Relaxed surfaces of Cu4OsGa3Te8 (P-4)

Miller indices refer to the conventional cell with roughly a = 6.0 Å, c = 11.8 Å. A slab's termination, or an adsorbate's site, needn't be the most stable one. Unless it was free, the lattice is the bulk crystal's, which may come from another functional.

A (101) slab (16 Cu, 12 Ga, 4 Os and 32 Te atoms), relaxed in r2SCAN with the first 24 atoms held:
64
Lattice="12.0407 0 0 0 13.3059 0 0 0 25.1177" pbc="T T F"
Ga 3.01 5.157 11.188
Ga 9.03 5.157 11.188
Ga 0 11.921 11.245
Ga 6.02 11.921 11.245
Te 1.456 3.111 11.898
Te 7.476 3.111 11.898
Te 4.514 9.847 11.958
Te 10.535 9.847 11.958
Cu 3.01 1.205 12.559
Cu 9.03 1.205 12.559
Cu 0 7.858 12.559
Cu 6.02 7.858 12.559
Te 4.585 5.837 13.222
Te 10.605 5.837 13.222
Te 1.559 12.559 13.311
Te 7.579 12.559 13.311
Cu 0 3.833 13.892
Cu 6.02 3.833 13.892
Cu 3.01 10.521 13.91
Cu 9.03 10.521 13.91
Te 4.564 1.797 14.487
Te 10.584 1.797 14.487
Te 1.506 8.548 14.519
Te 7.526 8.548 14.519
Te 4.105 8.412 7.59
Te 10.125 8.412 7.59
Te 1.551 2.111 7.966
Te 7.572 2.111 7.966
Cu 0.064 9.407 8.618
Cu 6.085 9.408 8.618
Cu 5.543 6.884 8.978
Cu 11.564 6.884 8.978
Te 4.495 4.532 9.096
Te 10.515 4.532 9.096
Te 1.529 11.335 9.15
Te 7.55 11.335 9.15
Os 0.041 2.639 9.838
Os 6.061 2.639 9.838
Ga 3.03 9.243 9.81
Ga 9.051 9.243 9.81
Cu 2.117 1.023 10.162
Cu 8.137 1.023 10.162
Te 4.579 0.687 10.461
Te 10.599 0.687 10.461
Te 1.431 7.222 10.56
Te 7.451 7.222 10.56
Ga 2.935 6.326 15.265
Ga 8.955 6.326 15.265
Os 0.314 0.077 15.427
Os 6.335 0.077 15.427
Ga 2.028 1.899 15.479
Ga 8.048 1.899 15.479
Te 4.692 11.334 15.873
Te 10.712 11.334 15.873
Cu 2.279 11.812 15.928
Cu 8.3 11.812 15.928
Te 1.316 4.406 15.997
Te 7.337 4.406 15.997
Ga 5.453 8.887 16.014
Ga 11.474 8.887 16.014
Te 4.33 7.078 17.34
Te 10.35 7.078 17.34
Te 1.59 0.192 17.664
Te 7.61 0.192 17.663

A (101) slab (16 Cu, 12 Ga, 4 Os and 32 Te atoms), relaxed in r2SCAN with the first 34 atoms held:
64
Lattice="12.0407 0 0 0 13.3059 0 0 0 25.1177" pbc="T T F"
Te 1.594 0.19 6.204
Te 7.614 0.19 6.204
Te 4.33 7.078 6.527
Te 10.35 7.078 6.527
Te 1.316 4.406 7.87
Te 7.337 4.406 7.87
Ga 5.454 8.887 7.854
Ga 11.474 8.887 7.854
Cu 2.28 11.811 7.941
Cu 8.301 11.811 7.941
Te 4.693 11.335 7.995
Te 10.713 11.335 7.995
Os 0.316 0.077 8.44
Os 6.336 0.077 8.44
Ga 2.028 1.899 8.389
Ga 8.049 1.9 8.389
Ga 2.935 6.326 8.602
Ga 8.955 6.326 8.602
Te 1.506 8.548 9.349
Te 7.526 8.548 9.349
Te 4.564 1.797 9.381
Te 10.584 1.797 9.381
Cu 0 3.833 9.975
Cu 6.02 3.833 9.975
Cu 3.01 10.521 9.958
Cu 9.03 10.521 9.958
Te 4.585 5.837 10.645
Te 10.605 5.837 10.645
Te 1.559 12.559 10.557
Te 7.579 12.559 10.557
Cu 3.01 1.205 11.309
Cu 9.03 1.205 11.309
Cu 0 7.858 11.309
Cu 6.02 7.858 11.309
Te 4.441 9.792 11.935
Te 10.462 9.792 11.935
Te 1.491 3.211 11.953
Te 7.511 3.211 11.953
Ga 0.021 11.767 12.612
Ga 6.042 11.767 12.612
Ga 3.063 5.241 12.711
Ga 9.084 5.241 12.711
Te 1.409 7.23 13.326
Te 7.429 7.23 13.326
Te 4.631 0.632 13.354
Te 10.652 0.632 13.354
Cu 2.186 1.097 13.658
Cu 8.207 1.097 13.657
Os 0.055 2.618 13.978
Os 6.076 2.618 13.978
Ga 3.007 9.213 14.129
Ga 9.027 9.213 14.129
Te 4.507 4.49 14.777
Te 10.528 4.49 14.777
Te 1.503 11.297 14.754
Te 7.524 11.297 14.754
Cu 5.542 6.84 14.923
Cu 11.563 6.84 14.923
Cu 0.047 9.37 15.306
Cu 6.067 9.371 15.306
Te 1.549 2.086 15.865
Te 7.569 2.085 15.865
Te 4.096 8.354 16.324
Te 10.116 8.354 16.324

A (101) slab with H added as an adsorbate (16 Cu, 12 Ga, 1 H, 4 Os and 32 Te atoms, net moment 0.2 μB), relaxed in r2SCAN with the first 34 atoms held:
65
Lattice="12.0407 0 0 0 13.3059 0 0 0 25.1177" pbc="T T F"
Te 4.107 8.413 6.341
Te 10.127 8.413 6.341
Te 1.552 2.112 6.717
Te 7.573 2.112 6.717
Cu 0.069 9.402 7.37
Cu 6.09 9.402 7.37
Cu 5.542 6.881 7.729
Cu 11.563 6.882 7.729
Te 4.493 4.53 7.846
Te 10.513 4.53 7.846
Te 1.529 11.336 7.899
Te 7.549 11.336 7.899
Os 0.041 2.639 8.589
Os 6.061 2.639 8.589
Ga 3.031 9.244 8.56
Ga 9.051 9.244 8.56
Cu 2.117 1.023 8.912
Cu 8.137 1.023 8.912
Te 4.579 0.687 9.21
Te 10.599 0.687 9.21
Te 1.431 7.222 9.31
Te 7.451 7.222 9.31
Ga 3.01 5.157 9.938
Ga 9.03 5.157 9.938
Ga 0 11.921 9.995
Ga 6.02 11.921 9.995
Te 1.456 3.111 10.648
Te 7.476 3.111 10.648
Te 4.514 9.847 10.708
Te 10.535 9.847 10.708
Cu 3.01 1.205 11.309
Cu 9.03 1.205 11.309
Cu 0 7.858 11.309
Cu 6.02 7.858 11.309
Te 10.572 5.848 11.949
Te 4.539 5.864 11.95
Te 7.591 12.545 12.055
Te 1.534 12.56 12.085
Cu 5.936 3.898 12.68
Cu 11.957 3.867 12.699
Cu 3.101 10.549 12.678
Cu 9.14 10.563 12.751
Te 10.599 1.768 13.25
Te 1.595 8.475 13.239
Te 7.622 8.471 13.239
Te 4.602 1.783 13.26
Ga 8.981 6.257 14.043
Ga 2.962 6.278 14.05
Os 6.382 0.078 14.187
Ga 2.06 1.902 14.217
Ga 8.115 1.888 14.282
Os 0.392 0.083 14.432
Te 4.786 11.304 14.625
Cu 2.375 11.787 14.612
Ga 5.538 8.829 14.714
Ga 11.539 8.849 14.688
Cu 8.342 11.837 14.731
Te 1.322 4.381 14.763
Te 7.33 4.379 14.753
Te 10.736 11.285 14.762
H 11.574 0.868 15.553
Te 4.381 7.068 16.086
Te 10.423 7.055 16.056
Te 7.639 0.228 16.448
Te 1.737 13.132 16.569

A (101) slab with S added as an adsorbate (16 Cu, 12 Ga, 4 Os, 1 S and 32 Te atoms, net moment 1 μB), relaxed in r2SCAN with the first 34 atoms held:
65
Lattice="12.0407 0 0 0 13.3059 0 0 0 25.1177" pbc="T T F"
Te 4.107 8.413 6.341
Te 10.127 8.413 6.341
Te 1.552 2.112 6.717
Te 7.573 2.112 6.717
Cu 0.069 9.402 7.37
Cu 6.09 9.402 7.37
Cu 5.542 6.881 7.729
Cu 11.563 6.882 7.729
Te 4.493 4.53 7.846
Te 10.513 4.53 7.846
Te 1.529 11.336 7.899
Te 7.549 11.336 7.899
Os 0.041 2.639 8.589
Os 6.061 2.639 8.589
Ga 3.031 9.244 8.56
Ga 9.051 9.244 8.56
Cu 2.117 1.023 8.912
Cu 8.137 1.023 8.912
Te 4.579 0.687 9.21
Te 10.599 0.687 9.21
Te 1.431 7.222 9.31
Te 7.451 7.222 9.31
Ga 3.01 5.157 9.938
Ga 9.03 5.157 9.938
Ga 0 11.921 9.995
Ga 6.02 11.921 9.995
Te 1.456 3.111 10.648
Te 7.476 3.111 10.648
Te 4.514 9.847 10.708
Te 10.535 9.847 10.708
Cu 3.01 1.205 11.309
Cu 9.03 1.205 11.309
Cu 0 7.858 11.309
Cu 6.02 7.858 11.309
Te 4.542 5.862 11.946
Te 10.596 5.839 11.956
Te 7.55 12.568 12.035
Te 1.623 12.495 12.051
Cu 8.983 10.538 12.596
Cu 11.951 3.838 12.717
Cu 5.964 3.92 12.709
Cu 3.05 10.401 12.741
Te 7.628 8.444 13.241
Te 10.664 1.688 13.302
Te 4.608 1.8 13.279
Te 1.468 8.439 13.312
Ga 2.957 6.335 14.04
Ga 9.124 6.351 14.127
Os 6.378 0.072 14.205
Ga 1.989 1.83 14.175
Ga 8.09 1.894 14.193
Os 0.423 13.239 14.236
Te 10.765 11.185 14.292
Te 4.697 11.309 14.59
Te 1.369 4.351 14.743
Te 7.437 4.402 14.736
Ga 5.561 8.892 14.721
Cu 8.456 11.918 14.664
Cu 2.197 11.103 14.955
Ga 11.908 9.091 15.414
Te 4.44 7.063 16.051
Te 10.455 7.121 16.216
Te 7.595 0.113 16.453
Te 1.225 12.784 16.557
S 1.256 10.169 16.873

A (101) slab with S added as an adsorbate (16 Cu, 12 Ga, 4 Os, 1 S and 32 Te atoms, net moment 1 μB), relaxed in r2SCAN with the first 34 atoms held:
65
Lattice="12.0407 0 0 0 13.3059 0 0 0 25.1177" pbc="T T F"
Te 4.107 8.413 6.341
Te 10.127 8.413 6.341
Te 1.552 2.112 6.717
Te 7.573 2.112 6.717
Cu 0.069 9.402 7.37
Cu 6.09 9.402 7.37
Cu 5.542 6.881 7.729
Cu 11.563 6.882 7.729
Te 4.493 4.53 7.846
Te 10.513 4.53 7.846
Te 1.529 11.336 7.899
Te 7.549 11.336 7.899
Os 0.041 2.639 8.589
Os 6.061 2.639 8.589
Ga 3.031 9.244 8.56
Ga 9.051 9.244 8.56
Cu 2.117 1.023 8.912
Cu 8.137 1.023 8.912
Te 4.579 0.687 9.21
Te 10.599 0.687 9.21
Te 1.431 7.222 9.31
Te 7.451 7.222 9.31
Ga 3.01 5.157 9.938
Ga 9.03 5.157 9.938
Ga 0 11.921 9.995
Ga 6.02 11.921 9.995
Te 1.456 3.111 10.648
Te 7.476 3.111 10.648
Te 4.514 9.847 10.708
Te 10.535 9.847 10.708
Cu 3.01 1.205 11.309
Cu 9.03 1.205 11.309
Cu 0 7.858 11.309
Cu 6.02 7.858 11.309
Te 10.599 5.838 11.949
Te 4.531 5.863 11.953
Te 7.546 12.577 12.029
Te 1.591 12.525 12.077
Cu 8.965 10.55 12.584
Cu 11.958 3.842 12.709
Cu 5.939 3.905 12.712
Cu 3.058 10.411 12.695
Te 7.631 8.439 13.232
Te 10.655 1.703 13.297
Te 4.578 1.787 13.304
Te 1.459 8.478 13.361
Ga 2.918 6.34 14.033
Ga 9.128 6.342 14.115
Os 6.403 0.086 14.218
Ga 8.072 1.924 14.18
Ga 1.951 1.813 14.259
Te 10.732 11.17 14.29
Os 0.362 13.235 14.27
Te 4.804 11.264 14.591
Cu 2.403 11.725 14.603
Te 7.423 4.418 14.73
Ga 5.545 8.8 14.696
Cu 8.445 11.915 14.694
Te 1.34 4.357 14.753
Ga 11.869 9.108 15.469
Te 4.412 7.022 16.063
Te 10.439 7.098 16.207
Te 7.614 0.151 16.467
Te 1.195 12.538 16.587
S 0.773 10.179 17.224

A (101) slab with S added as an adsorbate (16 Cu, 12 Ga, 4 Os, 1 S and 32 Te atoms, net moment 1 μB), relaxed in r2SCAN with the first 34 atoms held:
65
Lattice="12.0407 0 0 0 13.3059 0 0 0 25.1177" pbc="T T F"
Te 4.107 8.413 6.341
Te 10.127 8.413 6.341
Te 1.552 2.112 6.717
Te 7.573 2.112 6.717
Cu 0.069 9.402 7.37
Cu 6.09 9.402 7.37
Cu 5.542 6.881 7.729
Cu 11.563 6.882 7.729
Te 4.493 4.53 7.846
Te 10.513 4.53 7.846
Te 1.529 11.336 7.899
Te 7.549 11.336 7.899
Os 0.041 2.639 8.589
Os 6.061 2.639 8.589
Ga 3.031 9.244 8.56
Ga 9.051 9.244 8.56
Cu 2.117 1.023 8.912
Cu 8.137 1.023 8.912
Te 4.579 0.687 9.21
Te 10.599 0.687 9.21
Te 1.431 7.222 9.31
Te 7.451 7.222 9.31
Ga 3.01 5.157 9.938
Ga 9.03 5.157 9.938
Ga 0 11.921 9.995
Ga 6.02 11.921 9.995
Te 1.456 3.111 10.648
Te 7.476 3.111 10.648
Te 4.514 9.847 10.708
Te 10.535 9.847 10.708
Cu 3.01 1.205 11.309
Cu 9.03 1.205 11.309
Cu 0 7.858 11.309
Cu 6.02 7.858 11.309
Te 4.555 5.86 11.95
Te 10.592 5.849 11.95
Te 1.63 12.471 12.061
Te 7.527 12.567 12.053
Cu 9.013 10.572 12.613
Cu 5.975 3.918 12.722
Cu 11.953 3.858 12.715
Cu 3.102 10.421 12.756
Te 7.657 8.453 13.212
Te 10.639 1.728 13.303
Te 4.604 1.81 13.282
Te 1.487 8.479 13.276
Ga 2.891 6.329 13.966
Ga 1.989 1.847 14.13
Ga 9.133 6.345 14.124
Os 6.351 0.06 14.244
Ga 8.043 1.888 14.178
Os 0.414 13.265 14.195
Te 10.752 11.234 14.362
Ga 5.58 9.042 14.605
Te 4.567 11.375 14.635
Cu 8.42 11.907 14.701
Te 1.357 4.356 14.758
Te 7.442 4.415 14.754
Ga 11.924 9.081 15.344
Te 4.422 7.195 16.008
Te 10.476 7.132 16.194
Te 1.649 12.525 16.202
Te 7.484 0.026 16.519
Cu 2.788 8.977 16.455
S 1.072 10.116 17.038

A (101) slab (16 Cu, 12 Ga, 4 Os and 32 Te atoms, net moment 0.3 μB), relaxed in r2SCAN with the first 34 atoms held:
64
Lattice="12.0407 0 0 0 13.3059 0 0 0 25.1177" pbc="T T F"
Te 4.107 8.413 6.341
Te 10.127 8.413 6.341
Te 1.552 2.112 6.717
Te 7.573 2.112 6.717
Cu 0.069 9.402 7.37
Cu 6.09 9.402 7.37
Cu 5.542 6.881 7.729
Cu 11.563 6.882 7.729
Te 4.493 4.53 7.846
Te 10.513 4.53 7.846
Te 1.529 11.336 7.899
Te 7.549 11.336 7.899
Os 0.041 2.639 8.589
Os 6.061 2.639 8.589
Ga 3.031 9.244 8.56
Ga 9.051 9.244 8.56
Cu 2.117 1.023 8.912
Cu 8.137 1.023 8.912
Te 4.579 0.687 9.21
Te 10.599 0.687 9.21
Te 1.431 7.222 9.31
Te 7.451 7.222 9.31
Ga 3.01 5.157 9.938
Ga 9.03 5.157 9.938
Ga 0 11.921 9.995
Ga 6.02 11.921 9.995
Te 1.456 3.111 10.648
Te 7.476 3.111 10.648
Te 4.514 9.847 10.708
Te 10.535 9.847 10.708
Cu 3.01 1.205 11.309
Cu 9.03 1.205 11.309
Cu 0 7.858 11.309
Cu 6.02 7.858 11.309
Te 4.55 5.853 11.944
Te 10.574 5.851 11.942
Te 1.567 12.53 12.063
Te 7.594 12.529 12.06
Cu 5.935 3.881 12.685
Cu 11.955 3.875 12.682
Cu 3.103 10.55 12.737
Cu 9.129 10.544 12.743
Te 1.605 8.463 13.237
Te 7.623 8.458 13.239
Te 4.63 1.749 13.257
Te 10.648 1.743 13.263
Ga 2.972 6.263 14.042
Ga 8.989 6.258 14.036
Os 6.408 0.046 14.22
Os 0.402 0.054 14.242
Ga 2.082 1.874 14.181
Ga 8.11 1.861 14.22
Te 1.336 4.358 14.74
Te 7.359 4.353 14.739
Ga 5.542 8.817 14.713
Ga 11.552 8.824 14.692
Te 4.774 11.277 14.668
Te 10.781 11.277 14.687
Cu 2.387 11.843 14.747
Cu 8.385 11.828 14.746
Te 4.405 7.031 16.073
Te 10.426 7.035 16.062
Te 1.556 0.127 16.513
Te 7.633 0.19 16.473
